Relaxed surfaces of LiGa2Zn2CuSi6S6 (C2/m)

Miller indices refer to the conventional cell with roughly a = 59.9 Å, b = 3.8 Å, c = 6.2 Å, beta = 96.8°. A slab's termination, or an adsorbate's site, needn't be the most stable one. Unless it was free, the lattice is the bulk crystal's, which may come from another functional.

A (10-1) slab (8 Cu, 16 Ga, 8 Li, 48 S, 48 Si and 16 Zn atoms), relaxed in r2SCAN+rVV10 with the first 44 atoms held:
144
Lattice="3.7726 0 0 0 59.67 0 0 0 27.8684" pbc="T T F"
Ga 0 38.727 11.33
Cu 0 7.842 11.406
Ga 0 32.157 11.386
Zn 1.886 35.337 11.471
Zn 1.886 24.333 13.266
Cu 0 51.828 13.332
Ga 0 20.943 13.408
Ga 0 27.513 13.352
Si 1.886 11.033 13.499
Si 0 14.351 13.534
Si 1.886 41.945 13.493
Si 0 45.309 13.548
Zn 1.886 55.165 13.474
Li 0 58.502 13.53
Si 1.886 17.654 13.59
S 0 32.163 13.615
Si 1.886 48.658 13.586
S 0 1.288 13.67
S 1.886 4.47 13.668
S 0 7.686 13.71
S 1.886 35.506 13.749
S 0 38.701 13.685
S 0 53.962 14.12
S 1.886 22.113 14.159
S 0 25.328 14.2
S 1.886 28.51 14.198
S 1.886 50.767 14.184
Si 0 12.145 14.279
Si 1.886 15.448 14.334
Li 1.886 30.967 14.338
Si 0 40.81 14.282
Si 1.886 44.16 14.32
S 1.886 57.306 14.254
Si 0 18.766 14.369
Zn 0 34.304 14.394
Si 0 47.523 14.376
Ga 1.886 2.286 14.517
Ga 1.886 8.856 14.461
Cu 1.886 37.64 14.537
Zn 0 5.466 14.602
Zn 0 54.131 16.397
Cu 1.886 21.957 16.463
Ga 1.886 50.741 16.539
Ga 1.886 57.311 16.483
S 0 1.488 7.222
S 1.886 4.684 7.37
Zn 1.886 55.346 7.729
Cu 0 51.895 7.755
S 0 54.098 7.795
S 1.886 50.814 7.944
S 1.886 57.54 7.947
Si 0 47.286 7.99
Ga 1.886 2.478 8.082
Si 1.886 48.609 8.066
Li 0 58.989 8.086
Zn 0 5.188 8.509
Si 0 18.657 10.139
Si 1.886 44.479 10.082
Si 0 11.922 10.159
Zn 0 54.206 10.184
Ga 1.886 57.459 10.219
S 1.886 2.34 10.37
Si 0 47.513 10.397
Ga 1.886 50.827 10.383
S 1.886 31.167 10.518
S 1.886 8.818 10.567
S 0 34.343 10.595
S 1.886 37.643 10.588
S 0 5.67 10.704
Cu 1.886 21.875 10.831
S 1.886 24.088 10.909
Zn 0 25.331 10.853
Li 1.886 28.934 10.934
Si 1.886 15.396 10.989
Si 0 41.087 10.964
Si 1.886 42.375 11.029
S 0 52.047 11.049
S 1.886 55.28 10.996
S 0 58.513 10.964
Si 1.886 10.871 11.121
Si 0 14.066 11.098
S 0 20.755 11.061
S 0 27.526 11.087
Li 0 1.309 11.202
Zn 1.886 4.447 11.215
Si 1.886 17.708 11.207
Si 0 45.319 11.176
Si 1.886 48.616 11.223
Si 0 12.136 16.636
Si 1.886 15.418 16.74
Si 0 18.775 16.724
Li 1.886 28.428 16.686
Si 0 40.829 16.674
Si 1.886 44.056 16.676
S 1.886 2.263 16.776
S 1.886 8.873 16.849
Zn 0 25.277 16.769
S 1.886 30.916 16.824
S 1.886 37.406 16.824
Si 0 47.29 16.771
S 0 5.689 16.907
S 0 34.149 16.856
Li 0 0.882 17.041
Zn 1.886 4.458 17.048
S 0 20.904 17.191
S 1.886 24.058 17.232
Si 1.886 48.477 17.212
S 0 51.864 17.241
S 1.886 55.14 17.263
S 0 58.311 17.336
Si 1.886 11.015 17.429
S 0 27.402 17.498
Si 0 45.113 17.542
Si 0 14.295 17.598
Si 1.886 17.643 17.599
Ga 0 31.941 17.601
Ga 0 38.618 17.553
Si 1.886 41.878 17.583
Zn 1.886 35.228 17.684
Cu 0 7.869 17.784
Ga 0 20.859 19.549
Zn 1.886 24.149 19.578
Si 1.886 10.929 19.797
Ga 0 27.183 19.797
Li 1.886 30.313 19.761
Si 0 18.482 19.925
S 0 31.74 19.859
S 0 38.404 19.883
Si 1.886 43.627 19.887
Si 0 44.961 19.885
S 0 7.275 20.029
Ga 1.886 8.573 19.981
Si 0 14.224 20.012
Si 1.886 41.369 19.991
Si 1.886 17.185 20.051
Zn 0 33.916 20.14
S 1.886 35.141 20.073
Cu 1.886 37.323 20.131
S 1.886 21.858 20.381
S 0 25.026 20.512
Si 0 11.977 20.564
S 1.886 28.188 20.645
Si 0 40.389 20.946
Si 1.886 15.125 21.072

A (80-3) slab (10 Cu, 20 Ga, 10 Li, 60 S, 60 Si and 20 Zn atoms), relaxed in r2SCAN+rVV10 with the first 105 atoms held:
180
Lattice="3.7726 0 0 1.8863 90.684 0 0 0 28.5845" pbc="T T F"
S 1.886 25.581 11.332
Li 3.773 62.752 11.396
Si 3.773 76.138 11.413
S 3.773 40.366 11.477
Zn 3.773 56.032 11.486
Si 3.773 80.631 11.473
S 3.773 2.503 11.741
Si 3.773 20.265 11.722
Si 3.773 42.546 11.702
S 3.773 60.308 11.683
Zn 3.773 6.778 11.938
S 3.773 22.445 11.946
Li 3.773 0.059 12.028
Si 1.886 72.864 11.951
Si 1.886 77.357 12.011
S 1.886 37.23 12.092
Ga 1.886 52.718 12.21
S 1.886 57.174 12.234
Si 1.886 16.959 12.262
Ga 1.886 3.631 12.403
S 3.773 33.913 12.537
Cu 1.886 39.468 12.5
Si 3.773 74.094 12.527
Zn 3.773 87.446 12.548
Si 1.886 19.283 12.695
S 3.773 53.999 12.748
S 3.773 69.604 12.736
Si 3.773 13.636 12.789
Zn 3.773 36.157 12.936
S 3.773 89.69 12.947
Si 3.773 49.509 12.957
Cu 1.886 84.135 12.984
Ga 3.773 29.287 13.081
Si 3.773 15.96 13.222
S 1.886 66.429 13.25
Ga 1.886 70.885 13.274
S 1.886 86.373 13.392
S 1.886 10.474 13.538
Zn 1.886 26.141 13.546
Li 1.886 32.86 13.456
Si 1.886 46.246 13.473
Si 1.886 50.739 13.533
S 1.886 30.416 13.743
Si 1.886 12.654 13.762
S 3.773 63.295 13.801
Si 3.773 81.057 13.782
Si 3.773 42.972 14.011
Zn 3.773 67.571 13.998
S 3.773 83.237 14.007
Si 3.773 47.465 14.071
Li 3.773 60.851 14.088
S 3.773 7.338 14.152
Ga 3.773 22.826 14.27
S 3.773 27.282 14.294
Si 1.886 77.751 14.323
Ga 1.886 64.424 14.463
S 1.886 4.021 14.598
Cu 3.773 9.576 14.56
Si 1.886 44.202 14.587
Zn 1.886 57.555 14.609
S 1.886 24.108 14.808
S 1.886 39.712 14.796
Si 3.773 74.428 14.849
Si 1.886 80.075 14.756
Zn 1.886 6.265 14.996
Si 1.886 19.618 15.017
Cu 3.773 54.244 15.044
S 1.886 59.798 15.007
Ga 3.773 90.08 15.141
S 3.773 36.537 15.311
Ga 3.773 40.994 15.334
Si 3.773 76.753 15.282
Li 3.773 2.969 15.516
Si 3.773 16.355 15.533
S 3.773 56.482 15.452
Si 3.773 20.848 15.593
S 1.886 71.267 15.598
Zn 1.886 86.933 15.606
S 3.773 0.525 15.803
Si 1.886 51.165 15.842
Si 1.886 73.447 15.823
S 1.886 33.403 15.862
Si 1.886 13.08 16.071
Si 1.886 17.573 16.131
Li 1.886 30.959 16.148
Zn 1.886 37.679 16.059
S 1.886 53.345 16.067
S 3.773 68.13 16.213
Ga 3.773 83.618 16.331
Si 3.773 47.859 16.383
S 3.773 88.075 16.354
Ga 3.773 34.532 16.523
Si 3.773 14.31 16.647
Cu 3.773 70.368 16.62
Zn 3.773 27.663 16.669
S 1.886 64.814 16.658
Si 3.773 50.184 16.816
S 3.773 9.82 16.856
Si 1.886 44.537 16.909
S 1.886 84.9 16.868
Cu 1.886 24.352 17.105
S 3.773 29.907 17.067
Zn 1.886 67.057 17.056
Si 1.886 80.41 17.077
Ga 1.886 60.188 17.201
S 1.886 65.601 7.085
S 3.773 62.453 7.658
Zn 3.773 66.38 8.069
Ga 1.886 63.613 8.287
Li 3.773 60.329 8.604
Si 1.886 78.13 8.649
S 1.886 58.903 8.828
Zn 1.886 56.694 8.908
S 1.886 70.963 8.951
Si 3.773 76.769 8.973
S 3.773 35.562 9.062
S 3.773 55.48 9.189
Si 1.886 50.002 9.339
Si 3.773 74.459 9.271
Cu 3.773 53.285 9.496
S 1.886 32.458 9.606
Si 1.886 73.018 9.624
Cu 3.773 69.887 9.687
S 1.886 52.229 9.922
S 3.773 67.558 9.997
Zn 1.886 36.311 10.054
Ga 3.773 33.592 10.277
S 1.886 64.051 10.515
Li 1.886 30.4 10.617
Si 1.886 43.386 10.555
Si 3.773 49.266 10.573
S 1.886 84.171 10.605
S 3.773 28.983 10.843
Si 3.773 46.962 10.764
Zn 1.886 66.347 10.803
Si 1.886 79.363 10.766
Ga 3.773 82.91 10.837
Zn 3.773 26.778 10.986
Si 1.886 45.665 11.103
Ga 1.886 59.169 11.084
S 1.886 5.767 11.176
Cu 1.886 23.41 11.522
Ga 1.886 10.765 16.095
Li 3.773 63.457 17.081
S 1.886 26.564 17.427
Si 1.886 46.87 17.408
Si 1.886 78.154 17.633
Si 3.773 81.607 17.646
S 3.773 41.402 17.675
Zn 3.773 57.149 17.706
Si 3.773 76.841 17.748
Si 1.886 19.789 17.798
Si 3.773 21.232 17.91
Si 3.773 43.619 17.933
S 3.773 61.329 17.858
S 3.773 23.343 18.141
Si 1.886 73.934 18.139
S 1.886 38.263 18.301
Ga 1.886 53.815 18.435
S 1.886 58.234 18.403
Zn 3.773 37.083 18.661
S 3.773 34.853 18.755
Cu 1.886 40.591 18.777
Ga 1.886 71.641 18.76
S 3.773 55.03 18.915
S 3.773 70.33 18.964
Li 1.886 33.479 19.096
Si 3.773 74.942 19.123
Si 3.773 50.43 19.195
Ga 3.773 30.226 19.331
Zn 1.886 27.486 19.479
Si 1.886 51.678 19.556
Si 1.886 46.929 19.885
Si 3.773 48.217 19.867
S 1.886 31.345 20.009
Si 3.773 44.038 20.253
S 3.773 28.211 20.484
Ga 3.773 41.738 20.835
S 1.886 40.437 21.08
Si 1.886 45.029 21.241

A (91-2) slab (10 Cu, 20 Ga, 10 Li, 60 S, 60 Si and 20 Zn atoms), relaxed in r2SCAN+rVV10 with the first 92 atoms held:
180
Lattice="9.8055 0 0 -4.3256 30.9302 0 0 0 28.5999" pbc="T T F"
S 2.257 3.208 11.34
Cu 1.77 5.43 11.34
S 4.495 26.868 11.425
Si 0.459 12.148 11.541
Zn 0.384 1.871 11.697
S 3.018 23.489 11.718
S -3.459 30.574 11.69
Si -0.995 8.63 11.824
S 7.2 5.138 11.918
S 1.57 20.068 12.034
Li 0.02 26.875 11.961
Li 4.424 29.261 11.991
Si -0.041 16.575 12.128
S 5.751 1.717 12.234
Zn -1.421 23.334 12.255
S -1.903 25.562 12.262
Si -1.495 13.057 12.411
S -0.051 29.268 12.527
Cu 6.999 19.776 12.612
S 6.512 21.998 12.612
Si 6.869 9.549 12.713
Si 5.362 16.463 12.722
Ga 5.277 6.106 12.844
S 4.996 18.619 12.855
Ga 3.576 25.408 12.94
Zn 3.71 2.557 12.977
Si 3.91 12.914 12.999
Si 3.398 15.222 12.991
Si 2.468 9.348 13.285
Si 1.956 11.656 13.277
Zn 2.156 22.013 13.299
Ga -2.036 30.092 13.336
S 0.87 5.95 13.421
Ga 0.589 18.463 13.432
Si 0.504 8.107 13.554
Si -1.003 15.02 13.563
S 9.159 2.572 13.664
Cu 8.672 4.794 13.664
S 1.592 26.232 13.749
Si 7.361 11.512 13.865
Zn 7.287 1.235 14.021
S 0.115 22.853 14.042
S 3.443 29.938 14.014
Si 5.907 7.994 14.148
S 4.297 4.502 14.242
Li -2.883 26.239 14.285
Li 1.521 28.625 14.315
S -1.334 19.432 14.358
Si 6.861 15.939 14.452
S 2.848 1.081 14.558
Zn 5.482 22.698 14.579
S 5 24.925 14.586
Si 5.407 12.421 14.735
Cu 4.096 19.14 14.936
S 3.609 21.362 14.936
S -2.954 28.632 14.851
Si 3.966 8.913 15.037
Si 2.459 15.826 15.046
Ga 2.374 5.47 15.168
S 2.093 17.983 15.179
Zn 0.807 1.921 15.301
Si 1.007 12.278 15.323
Si 0.495 14.586 15.315
Ga 0.673 24.772 15.264
Si -0.435 8.712 15.609
Si -0.947 11.02 15.601
Zn -0.747 21.376 15.622
S 7.773 5.314 15.745
Ga 4.866 29.456 15.66
Ga -2.314 17.827 15.756
Si 7.407 7.471 15.878
Si 5.899 14.384 15.887
S 6.256 1.936 15.988
Cu 5.769 4.158 15.988
S -1.311 25.596 16.072
Si 4.458 10.876 16.189
Zn 4.384 0.599 16.345
S 0.54 29.302 16.338
S -2.788 22.217 16.366
Si 3.004 7.358 16.472
S 1.394 3.866 16.566
Li 4.019 25.603 16.609
Li -1.382 27.989 16.639
S 5.569 18.796 16.682
Si 3.958 15.303 16.776
S -0.055 0.445 16.882
Zn 2.579 22.062 16.903
S 2.097 24.289 16.91
Si 2.504 11.785 17.059
S 3.948 27.996 17.175
Cu 1.193 18.504 17.26
S 0.706 20.726 17.26
S -0.888 24.679 7.111
Si 4.331 9.268 7.188
S 3.499 7.164 7.462
Si 3.204 10.763 8.55
Ga -0.765 26.257 8.573
Ga 1.629 7.256 8.737
S 6.868 7.379 8.746
Si 6.075 9.413 8.815
Zn -1.828 23.575 8.814
S 5.179 3.914 8.88
Si 3.582 13.053 8.915
Cu 4.888 6.159 9.043
S 3.919 0.255 9.242
S -2.486 27.534 9.153
S 5.831 24.139 9.321
Si 7.477 11.264 9.385
S 0.298 5.622 9.52
Si 1.618 9.449 9.538
Zn 3.66 2.427 9.647
S 1.087 26.285 9.835
Li 2.946 27.814 9.78
Li -1.89 29.655 10.178
S -0.418 22.544 10.276
S 3.001 30.059 10.266
Si -0.349 10.342 10.382
Si 1.907 13.681 10.437
Si 6.095 15.767 10.377
S -2.153 19.189 10.424
Zn 1.213 24.107 10.375
Ga 8.287 6.769 10.464
Si 6.862 13.353 10.58
Ga -3.374 25.999 10.608
Ga 3.423 18.547 10.658
Zn 6.162 3.441 10.779
Si 4.778 12.329 10.888
Si -1.905 17.157 10.858
Ga 1.019 30.672 10.905
Si 5.336 10.021 10.994
Cu -0.365 20.324 11.006
S 3.76 6.635 11.094
Si 2.028 15.919 11.121
Zn 5.209 22.984 11.119
Si 3.319 8.799 11.209
Ga -0.103 5.78 17.133
Si 0.998 8.109 17.314
Si -0.446 15.135 17.358
Zn 7.555 0.933 17.475
S -0.812 17.309 17.48
Cu 3.284 3.709 17.729
Si 8.046 11.672 17.717
Si 7.37 13.937 17.661
Ga -2.386 24.18 17.693
Si 6.146 10.259 17.81
Zn 6.618 20.475 17.823
Ga 2.011 28.86 17.995
Si 4.621 7.147 18.14
Si 6.79 8.003 18.083
Ga 4.475 17.174 18.148
Zn -2.565 30.775 18.233
S 3.369 1.442 18.294
S 4.951 4.988 18.292
Si 3.225 13.626 18.28
S 5.445 24.823 18.333
Li 0.509 25.213 18.395
Si 1.686 9.998 18.639
Li 5.508 27.051 18.823
S -2.448 28.602 18.76
Si 1.207 14.505 18.968
Zn -0.682 21.522 18.951
S 2.628 18.291 19.086
S 2.595 30.736 19.277
S -0.957 23.695 19.358
Si -0.339 11.005 19.493
Si 4.748 10.983 19.501
Cu -1.854 17.795 19.543
S 1.117 27.341 19.455
Si 3.572 9.005 19.652
S -2.19 20.038 19.724
Zn 4.78 0.404 19.768
Si 6.481 14.523 19.76
S 5.928 16.639 19.837
Ga 1.256 16.669 19.851
Ga -0.594 28.632 20.022
Si -0.244 13.204 20.188
Si 4.483 13.196 20.286
S -0.59 16.756 21.176
Si -1.515 14.687 21.4
S -0.502 30.237 21.461

A (31-2) slab (10 Cu, 20 Ga, 10 Li, 60 S, 60 Si and 20 Zn atoms), relaxed in r2SCAN+rVV10 with the first 63 atoms held:
180
Lattice="9.8055 0 0 -3.2292 29.8477 0 0 0 26.1023" pbc="T T F"
S -0.226 8.793 11.007
Si 4.811 10.95 11.237
S 4.473 22.044 11.177
S -0.39 24.056 11.288
Li 7.653 1.05 11.396
Zn 2.614 5.39 11.368
Si -0.09 15.39 11.379
Si 4.803 17.569 11.434
S 4.495 28.438 11.405
Cu 7.576 7.725 11.513
Cu 0.097 21.896 11.808
S 3.178 1.182 11.916
Si 2.87 12.052 11.886
Si 7.762 14.231 11.942
Li 0.02 28.57 11.924
S 8.063 5.565 12.033
Zn 5.059 24.231 11.953
S 3.2 7.576 12.144
Si 2.862 18.67 12.084
S -1.907 20.828 12.314
Ga 1.193 2.172 12.51
Si 8.275 11.989 12.489
Si 3.362 14.229 12.548
S 3.018 25.221 12.479
S -1.903 27.364 12.524
Zn 6.19 4.348 12.692
Si -1.541 18.7 12.689
Ga 1.278 8.734 12.818
Ga 3.492 20.811 12.911
Si 6.31 10.845 13.041
Zn -1.421 25.197 13.037
S 6.672 2.181 13.205
Si 1.408 15.316 13.181
Si 6.301 17.556 13.24
Ga 3.576 27.373 13.219
S 1.751 4.324 13.25
S 6.676 8.717 13.415
Si 1.908 10.875 13.645
S 1.57 21.969 13.585
S 6.512 23.98 13.697
Li 4.75 0.975 13.805
Zn -0.289 5.314 13.777
Si 6.813 15.314 13.787
Si 1.9 17.494 13.843
S 1.592 28.363 13.813
Cu 4.673 7.649 13.921
Cu 6.999 21.82 14.216
S 0.275 1.107 14.324
Si -0.033 11.976 14.295
Li -2.883 28.495 14.333
S 5.16 5.489 14.441
Si 4.859 14.156 14.351
Zn 2.156 24.155 14.361
Si -0.041 18.595 14.492
S 0.297 7.501 14.552
S 4.996 20.752 14.722
Ga 8.096 2.096 14.918
Si 5.371 11.913 14.897
S 0.115 25.146 14.887
S 5 27.288 14.933
Si 0.459 14.153 14.956
Zn 3.287 4.273 15.1
Si 5.362 18.624 15.097
Si -0.285 11.698 6.919
S 8.708 1.096 7.127
Si -0.341 18.32 7.113
Si 4.494 14.77 7.176
S 3.804 20.99 7.241
Li 5.272 28.643 7.216
S 4.081 6.028 7.265
S 8.972 7.643 7.268
S 3.457 27.012 7.409
S -0.698 25.416 7.539
Zn 1.607 25.679 7.766
Si 3.988 12.663 7.98
Si -0.931 13.712 7.967
Si 2.015 11.257 8.123
Zn 2.633 4.674 8.178
Si 6.929 15.215 8.178
Si 3.808 19.223 8.236
Ga 7.349 2.256 8.303
S 2.795 2.409 8.259
Si 1.91 17.783 8.289
S 7.588 4.448 8.385
Ga 7.57 8.772 8.378
Ga -0.637 20.365 8.363
S 2.567 9.143 8.49
Li 0.704 1.394 8.724
Si 7.88 11.168 8.72
S -2.329 21.94 8.674
Zn 4.312 25.434 8.734
Zn 5.564 5.492 8.81
Si 2.811 15.558 8.787
Si 7.784 17.476 8.774
Ga -0.835 27.166 8.892
Cu 0.606 7.89 8.968
S 2.588 23.945 8.958
S -2.584 28.48 8.986
Cu 3.098 21.633 9.279
Zn -1.58 24.033 9.344
Li 2.924 28.572 9.309
Si 5.781 12.097 9.429
Si 0.809 14.374 9.463
S 5.939 1.13 9.638
Si 5.764 18.656 9.55
S 1.151 5.707 9.655
S 6.057 7.709 9.793
S 0.983 20.845 10.001
Ga 4.021 2.321 10.087
Si 1.355 12.187 10.144
S 6.11 25.212 10.075
S 0.986 27.355 10.1
Zn 9.067 4.48 10.194
Si 6.206 14.277 10.181
Ga 4.074 8.894 10.288
Si 1.301 18.694 10.352
Ga 6.399 20.812 10.459
Si -0.583 10.945 10.65
Si 4.227 15.425 10.737
Zn 1.533 25.107 10.697
S -0.218 2.271 10.788
Si -0.725 17.574 10.812
S 4.675 4.414 10.866
Ga 6.43 27.409 10.873
Ga 8.2 8.774 15.17
Ga 0.647 20.682 15.342
Si 3.382 10.795 15.419
Zn 5.539 25.088 15.505
Si -1.486 15.298 15.571
Si 3.416 17.366 15.595
Ga 0.748 27.262 15.639
S 3.796 2.071 15.694
S 8.47 4.308 15.691
S 3.783 8.659 15.781
S -1.302 21.857 15.973
S 3.619 23.883 16.101
S -1.187 28.41 16.119
Si -1.036 10.911 16.176
Si 3.938 15.166 16.256
Si -1.018 17.474 16.321
Li 1.775 0.951 16.398
Zn 6.364 5.354 16.357
Cu 1.655 7.79 16.412
Cu 4.366 21.751 16.71
S 7.374 1.011 16.814
S 2.197 5.512 16.797
Zn -0.824 24.053 16.841
Ga 5.601 2.283 16.914
Si 6.722 12.076 16.916
Si 1.904 14.026 16.902
Zn 0.461 4.042 17.02
S 7.004 7.576 16.996
Si 6.694 18.41 17.036
S 2.346 20.3 17.044
Li 4.083 28.153 16.993
Ga 5.327 9.243 17.432
Ga 6.95 20.786 17.403
S 6.981 25.085 17.358
Ga -2.586 27.275 17.445
Si 0.923 10.466 17.487
Si 2.843 11.819 17.462
Zn 2.205 24.983 17.534
S 1.959 27.22 17.495
Si 7.616 14.309 17.559
Si 2.767 18.158 17.683
Si 5.674 15.772 17.772
Si 0.738 16.845 17.788
Cu 8.901 8.003 17.883
Zn 3.159 3.799 18.017
Cu 1.48 21.948 18.049
S 5.47 4.066 18.227
S 1.306 2.473 18.364
S 1.059 8.609 18.484
S 5.615 21.971 18.545
Li 9.326 0.833 18.578
Si 0.246 14.726 18.583
S 0.62 23.807 18.616
Si 5.092 11.299 18.669
S 5.847 28.389 18.651
Si 5.094 17.778 18.84

A (31-2) slab (10 Cu, 20 Ga, 10 Li, 60 S, 60 Si and 20 Zn atoms), relaxed in r2SCAN+rVV10 with the first 63 atoms held:
180
Lattice="9.8055 0 0 -3.2292 29.8477 0 0 0 26.1023" pbc="T T F"
S -0.226 8.793 11.007
Si 4.811 10.95 11.237
S 4.473 22.044 11.177
S -0.39 24.056 11.288
Li 7.653 1.05 11.396
Zn 2.614 5.39 11.368
Si -0.09 15.39 11.379
Si 4.803 17.569 11.434
S 4.495 28.438 11.405
Cu 7.576 7.725 11.513
Cu 0.097 21.896 11.808
S 3.178 1.182 11.916
Si 2.87 12.052 11.886
Si 7.762 14.231 11.942
Li 0.02 28.57 11.924
S 8.063 5.565 12.033
Zn 5.059 24.231 11.953
S 3.2 7.576 12.144
Si 2.862 18.67 12.084
S -1.907 20.828 12.314
Ga 1.193 2.172 12.51
Si 8.275 11.989 12.489
Si 3.362 14.229 12.548
S 3.018 25.221 12.479
S -1.903 27.364 12.524
Zn 6.19 4.348 12.692
Si -1.541 18.7 12.689
Ga 1.278 8.734 12.818
Ga 3.492 20.811 12.911
Si 6.31 10.845 13.041
Zn -1.421 25.197 13.037
S 6.672 2.181 13.205
Si 1.408 15.316 13.181
Si 6.301 17.556 13.24
Ga 3.576 27.373 13.219
S 1.751 4.324 13.25
S 6.676 8.717 13.415
Si 1.908 10.875 13.645
S 1.57 21.969 13.585
S 6.512 23.98 13.697
Li 4.75 0.975 13.805
Zn -0.289 5.314 13.777
Si 6.813 15.314 13.787
Si 1.9 17.494 13.843
S 1.592 28.363 13.813
Cu 4.673 7.649 13.921
Cu 6.999 21.82 14.216
S 0.275 1.107 14.324
Si -0.033 11.976 14.295
Li -2.883 28.495 14.333
S 5.16 5.489 14.441
Si 4.859 14.156 14.351
Zn 2.156 24.155 14.361
Si -0.041 18.595 14.492
S 0.297 7.501 14.552
S 4.996 20.752 14.722
Ga 8.096 2.096 14.918
Si 5.371 11.913 14.897
S 0.115 25.146 14.887
S 5 27.288 14.933
Si 0.459 14.153 14.956
Zn 3.287 4.273 15.1
Si 5.362 18.624 15.097
Si -0.291 11.703 6.919
S 8.711 1.1 7.123
Si -0.341 18.322 7.111
Si 4.493 14.768 7.175
S 3.802 20.989 7.24
Li 5.271 28.646 7.216
S 4.088 6.007 7.255
S 8.965 7.64 7.28
S 3.458 27.013 7.41
S -0.698 25.418 7.538
Zn 1.607 25.681 7.768
Si 3.989 12.66 7.976
Si -0.929 13.72 7.962
Si 2.012 11.259 8.12
Zn 2.633 4.665 8.178
Si 6.928 15.216 8.176
Si 3.807 19.223 8.239
Ga 7.352 2.256 8.301
S 2.795 2.403 8.258
Si 1.91 17.784 8.287
S 7.589 4.449 8.386
Ga 7.561 8.779 8.388
Ga -0.636 20.366 8.362
S 2.57 9.142 8.49
Li 0.705 1.384 8.727
Si 7.877 11.168 8.723
S -2.329 21.941 8.673
Zn 4.312 25.434 8.734
Zn 5.565 5.49 8.818
Si 2.811 15.559 8.786
Si 7.785 17.477 8.773
Ga -0.835 27.168 8.891
Cu 0.62 7.885 8.951
S 2.588 23.946 8.957
S -2.585 28.481 8.986
Cu 3.101 21.636 9.28
Zn -1.58 24.033 9.344
Li 2.926 28.568 9.312
Si 5.78 12.097 9.429
Si 0.81 14.374 9.463
S 5.941 1.129 9.634
S 1.155 5.705 9.65
Si 5.764 18.655 9.55
S 6.051 7.704 9.793
S 0.983 20.846 10
Ga 4.021 2.317 10.087
Si 1.356 12.186 10.143
S 6.111 25.213 10.075
S 0.985 27.355 10.099
Zn 9.066 4.48 10.197
Si 6.207 14.277 10.18
Ga 4.071 8.894 10.297
Si 1.303 18.696 10.35
Ga 6.4 20.813 10.459
Si -0.582 10.947 10.651
Si 4.227 15.424 10.736
Zn 1.533 25.107 10.698
S -0.217 2.272 10.785
Si -0.724 17.574 10.811
S 4.674 4.412 10.863
Ga 6.43 27.409 10.874
Ga 8.199 8.777 15.169
Ga 0.647 20.68 15.344
Si 3.383 10.803 15.417
Zn 5.538 25.088 15.506
Si -1.487 15.296 15.572
Si 3.417 17.363 15.595
Ga 0.748 27.261 15.64
S 3.794 2.072 15.69
S 8.469 4.309 15.688
S 3.776 8.661 15.776
S -1.302 21.856 15.973
S 3.619 23.882 16.1
S -1.185 28.413 16.118
Si -1.031 10.905 16.176
Si 3.933 15.159 16.257
Si -1.017 17.471 16.32
Li 1.774 0.956 16.402
Zn 6.364 5.358 16.357
Cu 1.633 7.852 16.447
Cu 4.361 21.748 16.711
S 7.37 1.017 16.815
S 2.196 5.534 16.787
Zn -0.824 24.051 16.842
Ga 5.596 2.289 16.913
Si 6.721 12.069 16.917
Si 1.897 14.015 16.905
Zn 0.463 4.061 17.017
S 6.996 7.578 16.988
Si 6.694 18.407 17.036
S 2.345 20.298 17.045
Li 4.083 28.157 16.993
Ga 5.318 9.244 17.432
Si 0.945 10.392 17.431
Ga 6.949 20.783 17.404
S 6.982 25.089 17.358
Ga -2.584 27.279 17.444
Si 2.833 11.8 17.459
Zn 2.205 24.982 17.535
S 1.96 27.22 17.494
Si 7.615 14.304 17.56
Si 2.765 18.153 17.682
Si 5.671 15.766 17.771
Si 0.736 16.837 17.788
Cu 8.879 7.992 17.906
Zn 3.153 3.824 18.016
Cu 1.479 21.947 18.051
S 5.466 4.072 18.225
S 1.306 2.49 18.361
S 1.024 8.587 18.543
S 5.616 21.972 18.542
Li 9.326 0.845 18.58
Si 0.24 14.719 18.59
S 0.621 23.807 18.617
S 5.851 28.399 18.646
Si 5.083 11.297 18.667
Si 5.092 17.774 18.837
